Relaxed structures from a DFT study of an adlayer of atomic I on Rh(111)

They can include metastable forms and reference structures, such as a clean host or a free molecule. Learned potentials proposed many of the starting structures, and made any amorphous part.

A slab (IRh64), relaxed in rev-vdW-DF2 with the first 32 atoms held:
65
Lattice="10.7803 0 0 -5.3901 9.336 0 0 0 22.5" pbc="T T F"
Rh 0 1.556 6
Rh 2.695 1.556 6
Rh 5.39 1.556 6
Rh 8.085 1.556 6
Rh -1.347 3.89 6
Rh 1.347 3.89 6
Rh 4.043 3.89 6
Rh 6.738 3.89 6
Rh -2.695 6.224 6
Rh 0 6.224 6
Rh 2.695 6.224 6
Rh 5.39 6.224 6
Rh -4.043 8.558 6
Rh -1.348 8.558 6
Rh 1.348 8.558 6
Rh 4.043 8.558 6
Rh 1.347 0.778 8.2
Rh 4.043 0.778 8.2
Rh 6.738 0.778 8.2
Rh 9.433 0.778 8.2
Rh 0 3.112 8.2
Rh 2.695 3.112 8.2
Rh 5.39 3.112 8.2
Rh 8.085 3.112 8.2
Rh -1.347 5.446 8.2
Rh 1.347 5.446 8.2
Rh 4.043 5.446 8.2
Rh 6.738 5.446 8.2
Rh -2.695 7.78 8.2
Rh 0 7.78 8.2
Rh 2.695 7.78 8.2
Rh 5.39 7.78 8.2
Rh 2.686 0.002 10.366
Rh 5.388 0 10.364
Rh 8.085 0.006 10.376
Rh 10.77 0.006 10.374
Rh 1.335 2.331 10.381
Rh 4.039 2.336 10.361
Rh 6.744 2.331 10.378
Rh 9.428 2.331 10.376
Rh -2.696 4.67 10.364
Rh -0.008 4.668 10.366
Rh 2.689 4.671 10.36
Rh 5.386 4.67 10.361
Rh -1.352 7.005 10.364
Rh 1.343 7.009 10.366
Rh 4.039 7.015 10.381
Rh 6.732 7.009 10.366
Rh 2.703 1.563 12.528
Rh 5.367 1.562 12.529
Rh -1.356 3.928 12.534
Rh 1.35 3.903 12.527
Rh 4.035 3.894 12.528
Rh 6.721 3.907 12.529
Rh -2.703 6.227 12.53
Rh -0.007 6.228 12.53
Rh 2.685 6.215 12.527
Rh 5.388 6.214 12.528
Rh -4.019 8.544 12.534
Rh 1.31 8.546 12.534
Rh -1.354 8.563 12.53
Rh 0.042 1.585 12.569
Rh 8.024 1.591 12.572
Rh 4.038 8.507 12.569
I 9.416 0.787 14.686

A slab (IRh64), relaxed in rev-vdW-DF2 with the first 32 atoms held:
65
Lattice="10.7803 0 0 -5.3901 9.336 0 0 0 22.5" pbc="T T F"
Rh 0 1.556 6
Rh 2.695 1.556 6
Rh 5.39 1.556 6
Rh 8.085 1.556 6
Rh -1.347 3.89 6
Rh 1.347 3.89 6
Rh 4.043 3.89 6
Rh 6.738 3.89 6
Rh -2.695 6.224 6
Rh 0 6.224 6
Rh 2.695 6.224 6
Rh 5.39 6.224 6
Rh -4.043 8.558 6
Rh -1.348 8.558 6
Rh 1.348 8.558 6
Rh 4.043 8.558 6
Rh 1.347 0.778 8.2
Rh 4.043 0.778 8.2
Rh 6.738 0.778 8.2
Rh 9.433 0.778 8.2
Rh 0 3.112 8.2
Rh 2.695 3.112 8.2
Rh 5.39 3.112 8.2
Rh 8.085 3.112 8.2
Rh -1.347 5.446 8.2
Rh 1.347 5.446 8.2
Rh 4.043 5.446 8.2
Rh 6.738 5.446 8.2
Rh -2.695 7.78 8.2
Rh 0 7.78 8.2
Rh 2.695 7.78 8.2
Rh 5.39 7.78 8.2
Rh 2.69 0.004 10.373
Rh 8.08 0.002 10.365
Rh -1.343 2.332 10.359
Rh 1.352 2.332 10.376
Rh 4.03 2.333 10.377
Rh 6.726 2.333 10.361
Rh -2.7 4.678 10.361
Rh -0.005 4.672 10.365
Rh 2.69 4.67 10.363
Rh 5.383 4.672 10.362
Rh -4.048 7.015 10.377
Rh -1.352 7.014 10.374
Rh 1.342 7.005 10.362
Rh 4.038 7.005 10.363
Rh -5.386 9.333 10.375
Rh -0.012 9.334 10.373
Rh -0.038 1.58 12.525
Rh 5.412 1.575 12.522
Rh 8.078 1.563 12.526
Rh -1.356 3.896 12.526
Rh 1.337 3.91 12.53
Rh 4.039 3.908 12.529
Rh 6.733 3.895 12.524
Rh -2.699 6.197 12.523
Rh 0.003 6.219 12.531
Rh 2.689 6.229 12.529
Rh 5.374 6.22 12.529
Rh 1.354 8.56 12.531
Rh 4.022 8.56 12.53
Rh 2.684 1.601 12.582
Rh -4.087 8.545 12.582
Rh -1.317 8.54 12.585
I 2.696 0.001 14.71

A slab (IRh64), relaxed in rev-vdW-DF2 with the first 32 atoms held:
65
Lattice="10.7803 0 0 -5.3901 9.336 0 0 0 22.5" pbc="T T F"
Rh 0 1.556 6
Rh 2.695 1.556 6
Rh 5.39 1.556 6
Rh 8.085 1.556 6
Rh -1.347 3.89 6
Rh 1.347 3.89 6
Rh 4.043 3.89 6
Rh 6.738 3.89 6
Rh -2.695 6.224 6
Rh 0 6.224 6
Rh 2.695 6.224 6
Rh 5.39 6.224 6
Rh -4.043 8.558 6
Rh -1.348 8.558 6
Rh 1.348 8.558 6
Rh 4.043 8.558 6
Rh 1.347 0.778 8.2
Rh 4.043 0.778 8.2
Rh 6.738 0.778 8.2
Rh 9.433 0.778 8.2
Rh 0 3.112 8.2
Rh 2.695 3.112 8.2
Rh 5.39 3.112 8.2
Rh 8.085 3.112 8.2
Rh -1.347 5.446 8.2
Rh 1.347 5.446 8.2
Rh 4.043 5.446 8.2
Rh 6.738 5.446 8.2
Rh -2.695 7.78 8.2
Rh 0 7.78 8.2
Rh 2.695 7.78 8.2
Rh 5.39 7.78 8.2
Rh 2.691 0.002 10.361
Rh 1.342 2.337 10.36
Rh 4.039 2.336 10.361
Rh 6.736 2.336 10.364
Rh 9.425 2.334 10.366
Rh -0.004 4.675 10.366
Rh 2.691 4.681 10.381
Rh 5.384 4.675 10.366
Rh 8.081 4.67 10.364
Rh -1.35 7.002 10.364
Rh 1.347 7.008 10.376
Rh 4.032 7.008 10.374
Rh 6.729 7.004 10.366
Rh 0.006 9.332 10.378
Rh 2.69 9.333 10.376
Rh 5.377 9.333 10.381
Rh 0.002 1.569 12.527
Rh 2.687 1.56 12.528
Rh 5.373 1.573 12.529
Rh 8.077 1.594 12.534
Rh -1.355 3.894 12.53
Rh 1.337 3.881 12.527
Rh 4.04 3.88 12.528
Rh 6.73 3.893 12.53
Rh -2.702 6.229 12.53
Rh -0.037 6.212 12.534
Rh 5.413 6.21 12.534
Rh -4.035 8.565 12.528
Rh -1.371 8.564 12.529
Rh 2.691 6.173 12.569
Rh 1.287 8.593 12.572
Rh 4.084 8.587 12.569
I 2.678 7.789 14.686

A slab (I2Rh64), relaxed in rev-vdW-DF2 with the first 32 atoms held:
66
Lattice="10.7803 0 0 -5.3901 9.336 0 0 0 22.5" pbc="T T F"
Rh 0 1.556 6
Rh 2.695 1.556 6
Rh 5.39 1.556 6
Rh 8.085 1.556 6
Rh -1.347 3.89 6
Rh 1.347 3.89 6
Rh 4.043 3.89 6
Rh 6.738 3.89 6
Rh -2.695 6.224 6
Rh 0 6.224 6
Rh 2.695 6.224 6
Rh 5.39 6.224 6
Rh -4.043 8.558 6
Rh -1.348 8.558 6
Rh 1.348 8.558 6
Rh 4.043 8.558 6
Rh 1.347 0.778 8.2
Rh 4.043 0.778 8.2
Rh 6.738 0.778 8.2
Rh 9.433 0.778 8.2
Rh 0 3.112 8.2
Rh 2.695 3.112 8.2
Rh 5.39 3.112 8.2
Rh 8.085 3.112 8.2
Rh -1.347 5.446 8.2
Rh 1.347 5.446 8.2
Rh 4.043 5.446 8.2
Rh 6.738 5.446 8.2
Rh -2.695 7.78 8.2
Rh 0 7.78 8.2
Rh 2.695 7.78 8.2
Rh 5.39 7.78 8.2
Rh -0.004 0.01 10.364
Rh 2.692 0.013 10.378
Rh 5.386 0.01 10.364
Rh 8.082 0.013 10.378
Rh 1.344 2.338 10.376
Rh 4.036 2.337 10.372
Rh 6.734 2.338 10.376
Rh 9.426 2.337 10.372
Rh -0.002 4.658 10.392
Rh 2.691 4.665 10.37
Rh 5.388 4.658 10.392
Rh 8.081 4.665 10.37
Rh -1.353 7.001 10.359
Rh 1.345 7.004 10.358
Rh 4.037 7.001 10.359
Rh 6.735 7.004 10.358
Rh -0.006 1.525 12.534
Rh 5.385 1.525 12.535
Rh -0.007 6.249 12.524
Rh 5.383 6.249 12.524
Rh -2.703 6.262 12.528
Rh 2.687 6.262 12.528
Rh -1.348 8.549 12.526
Rh 4.042 8.549 12.526
Rh -4.052 8.55 12.525
Rh 1.338 8.55 12.525
Rh 2.693 1.504 12.569
Rh 8.083 1.504 12.568
Rh -1.325 3.924 12.562
Rh 1.307 3.929 12.565
Rh 4.065 3.924 12.562
Rh 6.697 3.929 12.565
I 2.678 3.114 14.698
I 8.068 3.114 14.698

A slab (I2Rh64), relaxed in rev-vdW-DF2 with the first 32 atoms held:
66
Lattice="10.7803 0 0 -5.3901 9.336 0 0 0 22.5" pbc="T T F"
Rh 0 1.556 6
Rh 2.695 1.556 6
Rh 5.39 1.556 6
Rh 8.085 1.556 6
Rh -1.347 3.89 6
Rh 1.347 3.89 6
Rh 4.043 3.89 6
Rh 6.738 3.89 6
Rh -2.695 6.224 6
Rh 0 6.224 6
Rh 2.695 6.224 6
Rh 5.39 6.224 6
Rh -4.043 8.558 6
Rh -1.348 8.558 6
Rh 1.348 8.558 6
Rh 4.043 8.558 6
Rh 1.347 0.778 8.2
Rh 4.043 0.778 8.2
Rh 6.738 0.778 8.2
Rh 9.433 0.778 8.2
Rh 0 3.112 8.2
Rh 2.695 3.112 8.2
Rh 5.39 3.112 8.2
Rh 8.085 3.112 8.2
Rh -1.347 5.446 8.2
Rh 1.347 5.446 8.2
Rh 4.043 5.446 8.2
Rh 6.738 5.446 8.2
Rh -2.695 7.78 8.2
Rh 0 7.78 8.2
Rh 2.695 7.78 8.2
Rh 5.39 7.78 8.2
Rh 8.076 0.001 10.392
Rh 10.773 0.006 10.368
Rh 1.336 2.33 10.374
Rh 4.043 2.336 10.358
Rh 6.742 2.328 10.377
Rh 9.429 2.333 10.368
Rh -2.696 4.673 10.363
Rh -0.006 4.678 10.379
Rh 2.69 4.675 10.359
Rh 5.388 4.671 10.358
Rh -4.045 7.007 10.362
Rh -1.347 7.007 10.374
Rh 1.338 7.009 10.373
Rh 4.036 7.016 10.38
Rh -2.693 9.331 10.378
Rh -0.004 9.331 10.373
Rh 2.696 1.577 12.524
Rh 5.368 1.595 12.53
Rh -1.36 3.915 12.527
Rh 1.358 3.889 12.522
Rh 4.037 3.893 12.526
Rh 6.721 3.906 12.527
Rh -2.731 6.212 12.531
Rh 2.717 6.199 12.528
Rh 5.389 6.215 12.526
Rh -4.037 8.545 12.53
Rh 0.042 1.586 12.562
Rh 8.034 1.597 12.567
Rh 0.001 6.172 12.568
Rh 4.051 8.511 12.566
Rh -1.404 8.595 12.571
Rh 1.359 8.569 12.558
I 9.436 0.804 14.691
I -0.037 7.771 14.697

A slab (I2Rh64), relaxed in rev-vdW-DF2 with the first 32 atoms held:
66
Lattice="10.7803 0 0 -5.3901 9.336 0 0 0 22.5" pbc="T T F"
Rh 0 1.556 6
Rh 2.695 1.556 6
Rh 5.39 1.556 6
Rh 8.085 1.556 6
Rh -1.347 3.89 6
Rh 1.347 3.89 6
Rh 4.043 3.89 6
Rh 6.738 3.89 6
Rh -2.695 6.224 6
Rh 0 6.224 6
Rh 2.695 6.224 6
Rh 5.39 6.224 6
Rh -4.043 8.558 6
Rh -1.348 8.558 6
Rh 1.348 8.558 6
Rh 4.043 8.558 6
Rh 1.347 0.778 8.2
Rh 4.043 0.778 8.2
Rh 6.738 0.778 8.2
Rh 9.433 0.778 8.2
Rh 0 3.112 8.2
Rh 2.695 3.112 8.2
Rh 5.39 3.112 8.2
Rh 8.085 3.112 8.2
Rh -1.347 5.446 8.2
Rh 1.347 5.446 8.2
Rh 4.043 5.446 8.2
Rh 6.738 5.446 8.2
Rh -2.695 7.78 8.2
Rh 0 7.78 8.2
Rh 2.695 7.78 8.2
Rh 5.39 7.78 8.2
Rh 2.69 0.004 10.37
Rh 8.082 0.002 10.356
Rh 1.347 2.346 10.374
Rh 4.036 2.343 10.373
Rh 6.732 2.337 10.355
Rh 9.43 2.336 10.356
Rh -2.699 4.681 10.379
Rh 0.004 4.668 10.374
Rh 2.691 4.67 10.373
Rh 5.379 4.669 10.373
Rh -1.349 7.003 10.366
Rh 1.349 6.998 10.374
Rh 4.032 6.997 10.374
Rh 6.731 7.004 10.37
Rh -5.386 9.333 10.373
Rh -0.013 9.333 10.379
Rh -0.027 1.565 12.524
Rh 2.689 1.564 12.52
Rh 5.404 1.558 12.524
Rh 8.079 1.56 12.525
Rh -1.363 3.877 12.525
Rh 6.742 3.877 12.524
Rh -0.007 6.228 12.523
Rh 5.381 6.225 12.52
Rh 1.351 8.578 12.525
Rh 4.021 8.577 12.524
Rh 1.304 3.877 12.583
Rh 4.075 3.871 12.586
Rh -2.701 6.175 12.562
Rh 2.685 6.268 12.583
Rh -4.103 8.593 12.564
Rh -1.308 8.587 12.562
I 2.701 4.664 14.717
I -2.716 7.792 14.687

A slab (I2Rh64), relaxed in rev-vdW-DF2 with the first 32 atoms held:
66
Lattice="10.7803 0 0 -5.3901 9.336 0 0 0 22.5" pbc="T T F"
Rh 0 1.556 6
Rh 2.695 1.556 6
Rh 5.39 1.556 6
Rh 8.085 1.556 6
Rh -1.347 3.89 6
Rh 1.347 3.89 6
Rh 4.043 3.89 6
Rh 6.738 3.89 6
Rh -2.695 6.224 6
Rh 0 6.224 6
Rh 2.695 6.224 6
Rh 5.39 6.224 6
Rh -4.043 8.558 6
Rh -1.348 8.558 6
Rh 1.348 8.558 6
Rh 4.043 8.558 6
Rh 1.347 0.778 8.2
Rh 4.043 0.778 8.2
Rh 6.738 0.778 8.2
Rh 9.433 0.778 8.2
Rh 0 3.112 8.2
Rh 2.695 3.112 8.2
Rh 5.39 3.112 8.2
Rh 8.085 3.112 8.2
Rh -1.347 5.446 8.2
Rh 1.347 5.446 8.2
Rh 4.043 5.446 8.2
Rh 6.738 5.446 8.2
Rh -2.695 7.78 8.2
Rh 0 7.78 8.2
Rh 2.695 7.78 8.2
Rh 5.39 7.78 8.2
Rh 2.691 0.003 10.372
Rh 8.081 0.003 10.372
Rh 1.346 2.328 10.37
Rh 4.038 2.326 10.37
Rh 6.736 2.328 10.37
Rh 9.429 2.326 10.37
Rh -2.699 4.677 10.357
Rh -0.005 4.673 10.36
Rh 2.691 4.677 10.357
Rh 5.385 4.673 10.36
Rh -4.047 7.015 10.372
Rh -1.351 7.014 10.37
Rh 1.343 7.015 10.372
Rh 4.039 7.014 10.37
Rh -0.002 9.327 10.385
Rh 5.388 9.327 10.385
Rh -0.009 1.593 12.514
Rh 5.38 1.593 12.514
Rh -1.353 3.907 12.522
Rh 1.337 3.909 12.523
Rh 4.037 3.907 12.522
Rh 6.727 3.909 12.523
Rh -2.698 6.198 12.519
Rh -0.005 6.212 12.527
Rh 2.692 6.198 12.519
Rh 5.385 6.212 12.527
Rh 2.683 1.604 12.578
Rh 8.073 1.604 12.578
Rh -4.067 8.54 12.577
Rh -1.334 8.537 12.584
Rh 1.323 8.54 12.577
Rh 4.056 8.537 12.584
I 2.698 0.02 14.718
I 8.088 0.02 14.719

A slab (I3Rh64), relaxed in rev-vdW-DF2 with the first 32 atoms held:
67
Lattice="10.7803 0 0 -5.3901 9.336 0 0 0 22.5" pbc="T T F"
Rh 0 1.556 6
Rh 2.695 1.556 6
Rh 5.39 1.556 6
Rh 8.085 1.556 6
Rh -1.347 3.89 6
Rh 1.347 3.89 6
Rh 4.043 3.89 6
Rh 6.738 3.89 6
Rh -2.695 6.224 6
Rh 0 6.224 6
Rh 2.695 6.224 6
Rh 5.39 6.224 6
Rh -4.043 8.558 6
Rh -1.348 8.558 6
Rh 1.348 8.558 6
Rh 4.043 8.558 6
Rh 1.347 0.778 8.2
Rh 4.043 0.778 8.2
Rh 6.738 0.778 8.2
Rh 9.433 0.778 8.2
Rh 0 3.112 8.2
Rh 2.695 3.112 8.2
Rh 5.39 3.112 8.2
Rh 8.085 3.112 8.2
Rh -1.347 5.446 8.2
Rh 1.347 5.446 8.2
Rh 4.043 5.446 8.2
Rh 6.738 5.446 8.2
Rh -2.695 7.78 8.2
Rh 0 7.78 8.2
Rh 2.695 7.78 8.2
Rh 5.39 7.78 8.2
Rh -0.004 0.005 10.374
Rh 2.684 0.006 10.392
Rh 5.387 0.009 10.357
Rh 8.094 0.007 10.39
Rh 1.342 2.335 10.374
Rh 4.035 2.338 10.366
Rh 6.735 2.338 10.369
Rh 9.43 2.336 10.37
Rh -0.001 4.657 10.39
Rh 2.692 4.668 10.369
Rh 5.389 4.668 10.407
Rh 8.081 4.668 10.369
Rh -1.357 7 10.357
Rh 1.348 7.002 10.355
Rh 4.041 7.004 10.369
Rh 6.73 7.006 10.366
Rh 5.386 1.524 12.529
Rh -0.005 1.559 12.534
Rh -2.67 6.244 12.529
Rh -0.007 6.247 12.522
Rh 2.658 6.245 12.528
Rh -1.335 8.55 12.522
Rh 1.324 8.552 12.522
Rh 2.705 1.514 12.562
Rh 8.07 1.52 12.562
Rh -1.323 3.921 12.562
Rh 1.307 3.927 12.564
Rh 4.062 3.907 12.556
Rh 6.704 3.91 12.558
Rh 5.386 6.198 12.556
Rh -4.002 8.57 12.562
Rh 3.99 8.575 12.564
I 2.678 3.116 14.706
I 8.071 3.12 14.711
I 5.378 7.793 14.706

A slab (I3Rh64), relaxed in rev-vdW-DF2 with the first 32 atoms held:
67
Lattice="10.7803 0 0 -5.3901 9.336 0 0 0 22.5" pbc="T T F"
Rh 0 1.556 6
Rh 2.695 1.556 6
Rh 5.39 1.556 6
Rh 8.085 1.556 6
Rh -1.347 3.89 6
Rh 1.347 3.89 6
Rh 4.043 3.89 6
Rh 6.738 3.89 6
Rh -2.695 6.224 6
Rh 0 6.224 6
Rh 2.695 6.224 6
Rh 5.39 6.224 6
Rh -4.043 8.558 6
Rh -1.348 8.558 6
Rh 1.348 8.558 6
Rh 4.043 8.558 6
Rh 1.347 0.778 8.2
Rh 4.043 0.778 8.2
Rh 6.738 0.778 8.2
Rh 9.433 0.778 8.2
Rh 0 3.112 8.2
Rh 2.695 3.112 8.2
Rh 5.39 3.112 8.2
Rh 8.085 3.112 8.2
Rh -1.347 5.446 8.2
Rh 1.347 5.446 8.2
Rh 4.043 5.446 8.2
Rh 6.738 5.446 8.2
Rh -2.695 7.78 8.2
Rh 0 7.78 8.2
Rh 2.695 7.78 8.2
Rh 5.39 7.78 8.2
Rh 2.695 0.011 10.371
Rh 5.398 0.003 10.375
Rh 8.082 0.006 10.389
Rh 10.768 0.003 10.378
Rh 1.344 2.335 10.367
Rh 4.038 2.334 10.365
Rh 6.737 2.338 10.371
Rh 9.426 2.336 10.37
Rh 0.001 4.66 10.39
Rh 2.692 4.674 10.385
Rh 5.387 4.66 10.392
Rh 8.083 4.663 10.367
Rh -1.35 6.998 10.356
Rh 1.349 7.006 10.365
Rh 4.034 7.004 10.366
Rh 6.732 7.002 10.356
Rh 0.003 1.534 12.528
Rh 5.377 1.539 12.53
Rh -0.036 6.232 12.524
Rh 2.689 6.208 12.55
Rh 5.414 6.231 12.526
Rh -2.701 6.26 12.525
Rh -1.363 8.549 12.522
Rh -4.037 8.551 12.52
Rh 2.693 1.502 12.562
Rh 8.083 1.539 12.557
Rh -1.323 3.921 12.561
Rh 1.307 3.914 12.56
Rh 4.069 3.907 12.559
Rh 6.698 3.924 12.564
Rh 1.289 8.578 12.566
Rh 4.091 8.572 12.565
I 2.676 3.088 14.702
I 8.075 3.14 14.708
I 2.684 7.786 14.701

A slab (I3Rh64), relaxed in rev-vdW-DF2 with the first 32 atoms held:
67
Lattice="10.7803 0 0 -5.3901 9.336 0 0 0 22.5" pbc="T T F"
Rh 0 1.556 6
Rh 2.695 1.556 6
Rh 5.39 1.556 6
Rh 8.085 1.556 6
Rh -1.347 3.89 6
Rh 1.347 3.89 6
Rh 4.043 3.89 6
Rh 6.738 3.89 6
Rh -2.695 6.224 6
Rh 0 6.224 6
Rh 2.695 6.224 6
Rh 5.39 6.224 6
Rh -4.043 8.558 6
Rh -1.348 8.558 6
Rh 1.348 8.558 6
Rh 4.043 8.558 6
Rh 1.347 0.778 8.2
Rh 4.043 0.778 8.2
Rh 6.738 0.778 8.2
Rh 9.433 0.778 8.2
Rh 0 3.112 8.2
Rh 2.695 3.112 8.2
Rh 5.39 3.112 8.2
Rh 8.085 3.112 8.2
Rh -1.347 5.446 8.2
Rh 1.347 5.446 8.2
Rh 4.043 5.446 8.2
Rh 6.738 5.446 8.2
Rh -2.695 7.78 8.2
Rh 0 7.78 8.2
Rh 2.695 7.78 8.2
Rh 5.39 7.78 8.2
Rh 2.702 0.006 10.369
Rh 5.394 0.006 10.369
Rh 8.075 0.008 10.387
Rh 10.77 0.006 10.357
Rh 1.345 2.341 10.367
Rh 4.038 2.337 10.368
Rh 6.735 2.338 10.371
Rh 9.425 2.339 10.367
Rh 0.001 4.666 10.405
Rh 2.692 4.675 10.38
Rh 5.387 4.656 10.391
Rh 8.083 4.663 10.366
Rh -1.345 6.995 10.366
Rh 1.343 7.006 10.365
Rh 4.031 6.996 10.365
Rh 6.735 7.001 10.355
Rh -0.004 1.523 12.526
Rh 5.381 1.542 12.528
Rh 5.393 6.244 12.522
Rh -2.716 6.256 12.524
Rh -4.053 8.547 12.517
Rh -1.38 8.562 12.515
Rh 4.07 8.56 12.514
Rh 2.689 1.5 12.555
Rh 8.09 1.519 12.561
Rh -1.332 3.911 12.558
Rh 1.313 3.891 12.553
Rh 4.069 3.912 12.562
Rh 6.697 3.927 12.565
Rh -0.038 6.231 12.573
Rh 2.718 6.242 12.578
Rh 1.334 8.589 12.566
I 2.696 3.046 14.707
I 8.072 3.112 14.706
I 1.325 7.054 14.729

A slab (I3Rh64), relaxed in rev-vdW-DF2 with the first 32 atoms held:
67
Lattice="10.7803 0 0 -5.3901 9.336 0 0 0 22.5" pbc="T T F"
Rh 0 1.556 6
Rh 2.695 1.556 6
Rh 5.39 1.556 6
Rh 8.085 1.556 6
Rh -1.347 3.89 6
Rh 1.347 3.89 6
Rh 4.043 3.89 6
Rh 6.738 3.89 6
Rh -2.695 6.224 6
Rh 0 6.224 6
Rh 2.695 6.224 6
Rh 5.39 6.224 6
Rh -4.043 8.558 6
Rh -1.348 8.558 6
Rh 1.348 8.558 6
Rh 4.043 8.558 6
Rh 1.347 0.778 8.2
Rh 4.043 0.778 8.2
Rh 6.738 0.778 8.2
Rh 9.433 0.778 8.2
Rh 0 3.112 8.2
Rh 2.695 3.112 8.2
Rh 5.39 3.112 8.2
Rh 8.085 3.112 8.2
Rh -1.347 5.446 8.2
Rh 1.347 5.446 8.2
Rh 4.043 5.446 8.2
Rh 6.738 5.446 8.2
Rh -2.695 7.78 8.2
Rh 0 7.78 8.2
Rh 2.695 7.78 8.2
Rh 5.39 7.78 8.2
Rh 0.006 0.01 10.388
Rh 2.691 0.004 10.37
Rh 5.38 0.01 10.388
Rh 8.081 0.009 10.361
Rh -1.346 2.336 10.366
Rh 1.35 2.332 10.381
Rh 4.031 2.334 10.385
Rh 6.728 2.336 10.365
Rh -0.001 4.666 10.366
Rh 2.693 4.657 10.391
Rh 5.384 4.667 10.365
Rh 8.084 4.667 10.384
Rh -1.348 7.01 10.365
Rh 1.342 7.002 10.355
Rh 4.04 7.004 10.354
Rh 6.731 7.009 10.368
Rh 8.079 1.524 12.527
Rh 6.761 3.922 12.549
Rh -2.701 6.218 12.51
Rh 0.007 6.249 12.524
Rh 2.689 6.243 12.522
Rh 5.37 6.251 12.523
Rh 1.361 8.544 12.525
Rh 4.02 8.546 12.524
Rh -0.032 1.526 12.559
Rh 5.416 1.522 12.556
Rh 2.689 1.554 12.573
Rh -1.389 3.926 12.552
Rh 1.368 3.927 12.565
Rh 4.004 3.93 12.567
Rh -4.083 8.536 12.571
Rh -1.315 8.534 12.576
I -0.059 3.162 14.706
I 5.418 3.163 14.703
I -2.696 9.223 14.733

A slab (I4Rh64), relaxed in rev-vdW-DF2 with the first 32 atoms held:
68
Lattice="10.7803 0 0 -5.3901 9.336 0 0 0 22.5" pbc="T T F"
Rh 0 1.556 6
Rh 2.695 1.556 6
Rh 5.39 1.556 6
Rh 8.085 1.556 6
Rh -1.347 3.89 6
Rh 1.347 3.89 6
Rh 4.043 3.89 6
Rh 6.738 3.89 6
Rh -2.695 6.224 6
Rh 0 6.224 6
Rh 2.695 6.224 6
Rh 5.39 6.224 6
Rh -4.043 8.558 6
Rh -1.348 8.558 6
Rh 1.348 8.558 6
Rh 4.043 8.558 6
Rh 1.347 0.778 8.2
Rh 4.043 0.778 8.2
Rh 6.738 0.778 8.2
Rh 9.433 0.778 8.2
Rh 0 3.112 8.2
Rh 2.695 3.112 8.2
Rh 5.39 3.112 8.2
Rh 8.085 3.112 8.2
Rh -1.347 5.446 8.2
Rh 1.347 5.446 8.2
Rh 4.043 5.446 8.2
Rh 6.738 5.446 8.2
Rh -2.695 7.78 8.2
Rh 0 7.78 8.2
Rh 2.695 7.78 8.2
Rh 5.39 7.78 8.2
Rh 0 0 10.405
Rh 2.692 0.003 10.368
Rh 5.39 0 10.405
Rh 8.083 0.003 10.367
Rh 1.343 2.337 10.364
Rh 4.038 2.335 10.367
Rh 6.733 2.336 10.364
Rh 9.428 2.335 10.367
Rh -2.695 4.668 10.405
Rh -0.003 4.671 10.367
Rh 2.695 4.668 10.405
Rh 5.387 4.671 10.367
Rh -1.352 7.004 10.364
Rh 1.343 7.003 10.367
Rh 4.038 7.005 10.364
Rh 6.733 7.003 10.367
Rh 2.691 1.558 12.526
Rh 8.081 1.558 12.526
Rh -0.004 6.226 12.526
Rh 5.386 6.226 12.526
Rh -0.003 1.528 12.557
Rh 5.387 1.528 12.557
Rh -1.381 3.909 12.558
Rh 1.37 3.906 12.557
Rh 4.01 3.909 12.558
Rh 6.76 3.906 12.557
Rh -2.698 6.197 12.557
Rh 2.692 6.197 12.557
Rh -4.076 8.577 12.558
Rh -1.325 8.574 12.557
Rh 1.315 8.577 12.558
Rh 4.065 8.574 12.557
I -0.012 3.12 14.718
I 5.376 3.119 14.72
I -2.708 7.787 14.72
I 2.683 7.788 14.718

A slab (I4Rh64), relaxed in rev-vdW-DF2 with the first 32 atoms held:
68
Lattice="10.7803 0 0 -5.3901 9.336 0 0 0 22.5" pbc="T T F"
Rh 0 1.556 6
Rh 2.695 1.556 6
Rh 5.39 1.556 6
Rh 8.085 1.556 6
Rh -1.347 3.89 6
Rh 1.347 3.89 6
Rh 4.043 3.89 6
Rh 6.738 3.89 6
Rh -2.695 6.224 6
Rh 0 6.224 6
Rh 2.695 6.224 6
Rh 5.39 6.224 6
Rh -4.043 8.558 6
Rh -1.348 8.558 6
Rh 1.348 8.558 6
Rh 4.043 8.558 6
Rh 1.347 0.778 8.2
Rh 4.043 0.778 8.2
Rh 6.738 0.778 8.2
Rh 9.433 0.778 8.2
Rh 0 3.112 8.2
Rh 2.695 3.112 8.2
Rh 5.39 3.112 8.2
Rh 8.085 3.112 8.2
Rh -1.347 5.446 8.2
Rh 1.347 5.446 8.2
Rh 4.043 5.446 8.2
Rh 6.738 5.446 8.2
Rh -2.695 7.78 8.2
Rh 0 7.78 8.2
Rh 2.695 7.78 8.2
Rh 5.39 7.78 8.2
Rh 2.69 0.001 10.365
Rh 5.383 0.005 10.39
Rh 8.081 0.004 10.365
Rh 1.34 2.338 10.39
Rh 4.039 2.338 10.365
Rh 6.739 2.333 10.377
Rh 9.427 2.335 10.365
Rh -0.003 4.672 10.365
Rh 2.697 4.667 10.377
Rh 5.385 4.669 10.365
Rh 8.077 4.673 10.39
Rh -1.346 7.001 10.377
Rh 1.342 7.005 10.364
Rh 4.035 7.006 10.391
Rh 6.733 7.006 10.364
Rh -5.388 9.335 10.378
Rh 2.68 1.565 12.524
Rh -1.364 3.899 12.523
Rh 5.374 6.234 12.524
Rh 1.332 8.567 12.524
Rh 5.382 1.52 12.557
Rh 0.027 1.58 12.557
Rh 8.061 1.571 12.552
Rh 1.34 3.854 12.557
Rh 4.017 3.903 12.552
Rh 6.765 3.914 12.558
Rh -2.702 6.189 12.557
Rh -0.025 6.238 12.552
Rh 2.723 6.249 12.558
Rh 4.036 8.521 12.558
Rh -4.068 8.573 12.552
Rh -1.32 8.582 12.557
I 9.412 0.789 14.711
I 5.369 3.124 14.712
I 1.326 5.458 14.712
I -2.715 7.793 14.711
